Relaxed point defects in ScAuMg2O4 (P-3m1)

Each is one defect in a periodic cell, named by the atoms that it adds and removes. Nearby atoms may have rearranged, and its site needn't be the most stable one. Unless it was free, the lattice is the bulk crystal's, which may come from another functional.

Au in place of one O atom (Au10Mg18O35Sc9, charge -2, atomic moments summing to 0.5 μB), loosely relaxed in r2SCAN:
72
Lattice="9.7488 0 0 4.8744 8.4427 0 0 0 11.1787" pbc="T T T"
Sc 1.671 2.816 0.017
Sc 8.155 2.833 0.026
Sc 6.58 0.01 0.386
O 6.509 7.495 0.843
O 9.809 1.884 0.99
O 4.937 4.681 1.014
O 8.174 4.717 1.026
O 11.409 4.694 1.046
O 9.639 7.42 1.026
O 13.279 7.438 0.96
O 3.298 1.896 1.052
O 6.512 2.079 1.078
O 11.512 8.404 2.591
Mg 6.667 7.4 2.723
Mg 9.83 1.926 2.908
Mg 4.947 4.666 2.94
Mg 13.143 7.498 2.94
Mg 6.541 1.828 3.032
Mg 3.297 1.881 2.982
Mg 8.214 4.656 2.965
Mg 11.45 4.739 2.971
Mg 9.856 7.516 2.983
O 6.585 5.587 3.434
O 8.159 8.42 3.392
O 4.916 2.827 3.528
O 8.189 2.793 3.521
O 1.689 2.875 3.486
O 3.345 5.615 3.503
O 9.811 5.621 3.513
Au 0.489 0.024 4.644
Au 5.569 0.132 5.436
Au 3.015 0.004 5.477
Au 11.38 2.837 5.548
Au 6.536 5.635 5.501
Au 8.167 2.785 5.602
Au 4.877 2.866 5.602
Au 3.307 5.526 5.589
Au 9.828 5.648 5.588
Au 12.915 8.285 5.827
O 3.164 0.03 7.573
O 11.356 2.831 7.606
O 6.486 5.651 7.561
O 4.856 2.822 7.679
O 8.126 2.84 7.672
O 12.967 5.593 7.665
O 9.779 5.654 7.66
O 6.482 0.024 7.945
Mg 6.488 3.777 8.145
Mg 4.844 6.596 8.109
Mg 8.121 6.588 8.102
Mg 4.853 0.924 8.236
Mg 1.578 0.971 8.175
Mg 3.231 3.739 8.2
Mg 9.75 3.775 8.175
Mg 11.392 6.619 8.283
O 9.706 0.036 8.42
Mg 8.044 0.989 8.376
O 4.927 6.378 10.049
O 8.167 6.556 10.04
O 1.779 1.034 10.115
O 3.273 3.743 10.131
O 6.556 3.755 10.079
O 9.796 3.753 10.115
O 4.899 0.954 10.205
O 11.43 6.572 10.243
O 8.029 0.989 10.32
Sc 4.912 8.402 10.79
Sc 3.309 0.011 11.132
Sc 6.543 5.605 11.097
Sc 9.791 5.646 11.137
Sc 4.926 2.809 11.151
Sc 3.314 5.617 11.164

Au in place of one O atom (Au10Mg18O35Sc9, charge -4, atomic moments summing to 0.5 μB), loosely relaxed in r2SCAN:
72
Lattice="9.7488 0 0 4.8744 8.4427 0 0 0 11.1787" pbc="T T T"
Sc 4.885 2.725 0.029
Sc 3.282 5.544 0.043
Sc 11.399 8.368 0.04
Sc 8.13 2.704 0.372
Sc 6.488 5.542 0.363
O 9.939 1.692 0.912
O 8.336 4.71 0.925
O 6.512 7.617 0.897
O 3.275 1.793 1.028
O 11.391 4.621 1.019
O 9.78 7.417 1.021
O 13.011 7.416 1.039
O 6.331 1.686 1.121
O 4.705 4.493 1.123
O 6.56 5.568 2.543
O 8.19 2.748 2.572
Mg 6.587 7.432 2.839
Mg 3.32 1.824 2.946
Mg 9.826 1.854 2.863
Mg 8.192 4.637 2.895
Mg 11.417 4.633 2.939
Mg 9.807 7.442 2.943
Mg 13.027 7.422 2.953
Mg 6.588 1.844 3.069
Mg 4.968 4.655 3.079
O 8.198 8.387 3.445
O 1.709 2.777 3.461
O 3.259 5.551 3.522
O 9.821 5.585 3.49
O 11.408 8.368 3.521
O 4.905 2.739 3.573
Au 4.974 8.398 4.661
Au 7.333 4.074 5.392
Au 1.701 2.76 5.548
Au 8.149 8.36 5.524
Au 3.235 5.562 5.602
Au 9.799 5.572 5.578
Au 6.029 6.267 5.577
Au 11.422 8.36 5.598
Au 8.72 1.953 5.69
Au 4.869 2.715 5.655
O 1.644 2.746 7.621
O 8.124 8.349 7.598
O 4.896 2.724 7.736
O 3.252 5.537 7.678
O 9.764 5.555 7.665
O 11.379 8.357 7.673
O 8.09 2.732 7.945
O 6.481 5.492 7.938
Mg 1.586 0.834 8.091
Mg 4.867 0.837 8.174
Mg 9.723 3.648 8.187
Mg 3.261 3.662 8.184
Mg 8.081 6.454 8.18
Mg 11.391 6.487 8.171
Mg 8.092 0.882 8.338
Mg 4.893 6.431 8.323
Mg 6.519 3.669 8.438
O 4.844 8.333 8.463
O 1.832 0.966 10.02
O 4.925 0.859 10.099
O 3.294 3.692 10.106
O 9.875 3.69 10.111
O 11.458 6.52 10.098
O 8.212 6.562 10.109
O 8.041 0.95 10.295
O 4.922 6.345 10.286
O 6.528 3.673 10.403
Sc 4.963 8.395 10.798
Sc 9.788 5.557 11.046
Sc 1.673 2.746 11.117
Sc 8.171 8.378 11.113

Au in place of one Mg atom (Au10Mg17O36Sc9, charge -1), loosely relaxed in r2SCAN:
72
Lattice="9.7488 0 0 4.8744 8.4427 0 0 0 11.1787" pbc="T T T"
Sc 4.867 2.828 0.002
Sc 8.133 2.812 0
Sc 6.486 5.633 0
O 9.739 1.888 0.871
O 3.24 1.884 1.027
O 6.487 1.875 1.018
O 4.861 4.701 1.041
O 8.123 4.705 1.016
O 11.355 4.713 0.991
O 6.491 7.513 1.026
O 9.744 7.511 1.012
O 12.972 7.512 0.994
Mg 11.332 4.795 2.918
Mg 12.888 7.485 2.92
Mg 3.255 1.874 2.984
Mg 6.523 1.887 2.977
Mg 4.86 4.702 3.007
Mg 8.133 4.668 2.974
Mg 6.512 7.501 2.982
Mg 9.73 7.521 2.956
O 6.455 0.012 3.504
Au 10.28 1.558 3.476
O 4.886 2.81 3.503
O 6.515 5.621 3.5
O 12.968 5.642 3.488
O 9.719 5.669 3.501
O 8.148 8.434 3.522
O 8.021 2.878 3.598
O 1.882 3.095 3.651
O 4.766 8.057 3.658
Au 6.476 0.006 5.57
Au 4.891 2.812 5.569
Au 8.077 2.842 5.613
Au 6.513 5.614 5.565
Au 9.733 5.644 5.567
Au 12.979 5.641 5.559
Au 8.129 8.436 5.581
Au 1.759 2.969 5.703
Au 4.805 8.242 5.709
O 3.249 -0.001 7.644
O 6.487 0.001 7.638
O 4.883 2.816 7.645
O 3.25 5.628 7.645
O 6.5 5.62 7.643
O 9.742 5.637 7.636
O 1.635 2.82 7.74
O 8.124 2.814 7.682
O 4.872 8.434 7.745
Mg 1.631 0.934 8.179
Mg 4.869 0.943 8.167
Mg 8.109 0.94 8.169
Mg 3.272 3.76 8.189
Mg 6.503 3.75 8.183
Mg 9.742 3.761 8.165
Mg 4.877 6.544 8.191
Mg 8.116 6.566 8.166
Mg 11.373 6.566 8.153
O 1.648 0.928 10.119
O 8.081 0.934 10.109
O 4.858 0.952 10.118
O 3.266 3.769 10.131
O 6.474 3.77 10.132
O 9.733 3.795 10.107
O 4.871 6.551 10.133
O 8.107 6.579 10.117
O 11.363 6.576 10.103
Sc 6.486 0.014 11.137
Sc 9.733 5.638 11.136
Sc 12.995 5.634 11.147
Sc 3.236 0.012 11.166
Sc 9.738 0.036 11.165
Sc 11.342 2.812 11.161

Au in place of one Sc atom (Au10Mg18O36Sc8, charge -1, atomic moments summing to 0.9 μB), loosely relaxed in r2SCAN:
72
Lattice="9.7488 0 0 4.8744 8.4427 0 0 0 11.1787" pbc="T T T"
Sc 4.873 2.82 0.014
Sc 11.386 8.44 0.001
Sc 8.164 2.829 0.059
Sc 11.337 2.83 0.056
O 8.105 4.749 1.011
O 11.397 4.749 1.015
O 6.557 7.448 1.041
O 9.75 7.508 1.028
O 3.253 1.861 1.072
O 6.497 1.86 1.072
O 4.877 4.669 1.062
O 12.928 7.437 1.052
O 9.751 2.334 1.241
Mg 8.125 4.688 2.947
Mg 11.372 4.685 2.948
Mg 3.253 1.875 3.013
Mg 6.491 1.875 3.013
Mg 4.874 4.691 2.995
Mg 6.485 7.515 2.976
Mg 9.746 7.498 2.974
Mg 13.005 7.514 2.984
Mg 9.747 1.939 3.096
O 9.746 0.028 3.523
O 6.504 5.636 3.496
O 9.749 5.619 3.501
O 12.994 5.634 3.499
O 8.122 8.434 3.525
O 11.369 8.435 3.527
O 1.666 2.837 3.588
O 4.873 2.817 3.55
O 8.081 2.839 3.586
Au 6.533 5.621 5.544
Au 12.965 5.619 5.545
Au 0.001 0.002 5.588
Au 3.252 0.002 5.587
Au 6.5 0.004 5.589
Au 1.657 2.828 5.632
Au 4.872 2.825 5.614
Au 8.09 2.827 5.632
Au 9.749 5.62 5.561
O 3.257 0.008 7.649
O 6.545 5.605 7.591
O 9.753 5.627 7.625
O 12.961 5.606 7.59
O 6.504 0.01 7.651
O 1.633 2.81 7.679
O 4.877 2.824 7.676
O 8.122 2.808 7.681
O 4.88 8.416 7.654
Mg 4.879 6.505 8.082
Mg 1.622 0.93 8.193
Mg 4.88 0.946 8.202
Mg 8.141 0.928 8.199
Mg 3.255 3.758 8.23
Mg 6.501 3.756 8.23
Mg 9.752 3.753 8.181
Mg 8.135 6.568 8.163
Mg 11.372 6.569 8.162
O 4.874 6.111 9.937
O 4.878 0.937 10.149
O 1.701 1.011 10.125
O 8.069 0.998 10.134
O 9.748 3.776 10.113
O 8.129 6.583 10.104
O 11.372 6.584 10.102
O 3.23 3.697 10.163
O 6.522 3.696 10.165
Sc 3.286 5.618 11.122
Sc 6.462 5.615 11.118
Au 0.001 0.002 11.177
Sc 3.242 0.002 11.176
Sc 9.754 5.626 11.163

Mg in place of one Sc atom (Au19Mg39O76Sc18, charge -1), relaxed in r2SCAN:
152
Lattice="-3.2496 -5.6285 11.1787 -8.124 -2.8142 -11.1787 1.6248 -14.0712 0" pbc="T T T"
O -6.5 -14.987 -10.142
Mg -6.499 -15.015 -8.205
Mg -4.876 -12.198 -8.188
Mg -6.498 -9.382 -8.185
Mg -8.124 -6.564 -8.18
Mg -6.506 -3.748 -8.205
O -4.877 -14.073 -7.652
O -6.5 -11.258 -7.654
O -8.123 -8.443 -7.655
O -4.874 -8.441 -7.656
O -6.499 -5.624 -7.653
O -6.499 -16.884 -7.646
Au -6.5 -16.887 -5.585
Au -8.123 -14.071 -5.589
Au -4.874 -14.071 -5.588
Au -6.502 -11.259 -5.588
Au -3.251 -11.256 -5.59
Au -8.126 -8.442 -5.589
Au -4.876 -8.442 -5.589
Au -6.499 -5.624 -5.589
Au -4.877 -2.816 -5.59
O -8.125 -19.704 -3.525
O -6.501 -16.887 -3.519
O -8.124 -14.07 -3.522
O -4.873 -14.072 -3.521
O -1.622 -14.07 -3.525
O -9.752 -11.256 -3.526
O -6.499 -11.257 -3.522
O -3.25 -11.257 -3.524
O -8.127 -8.442 -3.525
O -4.875 -8.442 -3.523
O -6.5 -5.628 -3.523
O -3.248 -5.629 -3.522
O -4.876 -2.816 -3.523
Mg -6.502 -18.765 -2.991
Mg -8.126 -15.947 -2.993
Mg -4.876 -15.949 -2.992
Mg -9.749 -13.13 -2.99
Mg -6.498 -13.134 -2.991
Mg -3.246 -13.134 -2.989
Mg -8.126 -10.318 -2.997
Mg -4.874 -10.319 -2.991
Mg -1.623 -10.322 -2.991
Mg -9.755 -7.509 -2.975
Mg -6.503 -7.505 -2.992
Mg -3.25 -7.505 -2.99
Mg -4.875 -4.692 -2.993
Mg -3.249 -1.876 -2.999
O -9.749 -18.76 -1.048
O -6.496 -18.761 -1.04
O -8.126 -15.945 -1.039
O -4.876 -15.95 -1.039
O -1.627 -15.948 -1.048
O -9.75 -13.137 -1.039
O -6.497 -13.134 -1.039
O -3.252 -13.13 -1.039
O -0.019 -13.123 -1.038
O -8.122 -10.32 -1.047
O -4.874 -10.32 -1.039
O -1.629 -10.319 -1.041
O -9.73 -7.494 -1.038
O -6.497 -7.502 -1.041
O -3.25 -7.505 -1.037
O 0.001 -7.504 -1.04
O -4.875 -4.69 -1.039
O -1.623 -4.693 -1.04
Sc -8.148 -19.741 0
Sc -9.749 -16.896 0.002
Sc -6.507 -16.896 0.001
Sc -3.24 -16.88 0.002
Sc -8.13 -14.06 0.001
Sc -4.863 -14.073 0.001
Sc -1.578 -14.071 0
Mg 1.624 -14.07 0.001
Sc -6.509 -11.252 0.002
Sc -3.24 -11.262 -0.002
Sc 0.022 -11.298 -0.001
Sc -9.772 -11.215 0.001
Sc -1.62 -8.453 -0.001
Sc -8.171 -8.442 0
Sc -4.887 -8.441 -0.001
Sc -6.509 -5.634 -0.002
Sc -3.242 -5.619 -0.001
Sc 0 -5.617 -0.002
Sc -1.601 -2.773 0
O -8.127 -17.821 1.04
O -4.874 -17.824 1.039
O -9.75 -15.01 1.04
O -6.5 -15.009 1.037
O -3.251 -15.012 1.041
O -0.019 -15.02 1.038
O -8.12 -12.195 1.041
O -4.874 -12.194 1.039
O -1.627 -12.193 1.047
O -9.73 -9.391 1.037
O -6.497 -9.384 1.039
O -3.253 -9.38 1.039
O 0 -9.377 1.039
O -8.122 -6.566 1.048
O -4.873 -6.564 1.039
O -1.623 -6.569 1.039
O -3.253 -3.753 1.04
O 0 -3.754 1.048
Mg -6.5 -20.638 2.999
Mg -4.874 -17.822 2.993
Mg -6.5 -15.009 2.99
Mg -3.246 -15.009 2.992
Mg 0.006 -15.005 2.975
Mg -8.126 -12.191 2.991
Mg -4.875 -12.195 2.991
Mg -1.623 -12.196 2.997
Mg -6.503 -9.38 2.99
Mg -3.251 -9.38 2.991
Mg 0 -9.384 2.99
Mg -4.873 -6.564 2.992
Mg -1.623 -6.567 2.993
Mg -3.247 -3.749 2.991
O -4.874 -19.698 3.524
O -6.501 -16.885 3.522
O -3.25 -16.885 3.523
O -4.874 -14.072 3.523
O -1.622 -14.072 3.525
O -6.499 -11.257 3.524
O -3.25 -11.256 3.522
O 0.002 -11.258 3.525
O -8.127 -8.444 3.525
O -4.876 -8.442 3.521
O -1.625 -8.444 3.522
O -3.248 -5.627 3.519
O -1.624 -2.81 3.525
Au -4.872 -19.698 5.59
Au -3.25 -16.889 5.589
Au -4.874 -14.072 5.589
Au -1.624 -14.071 5.589
Au -6.498 -11.257 5.59
Au -3.248 -11.254 5.588
Au -4.875 -8.443 5.588
Au -1.627 -8.443 5.589
Au -3.249 -5.627 5.585
Au -1.625 -2.814 5.589
O -3.25 -5.63 7.645
O -3.25 -16.89 7.653
O -4.875 -14.073 7.656
O -1.627 -14.071 7.655
O -3.249 -11.256 7.655
O -4.873 -8.441 7.652
Mg -3.243 -18.766 8.204
Mg -1.625 -15.95 8.18
Mg -3.251 -13.132 8.186
Mg -4.873 -10.315 8.188
Mg -3.25 -7.499 8.205
O -3.25 -7.528 10.141
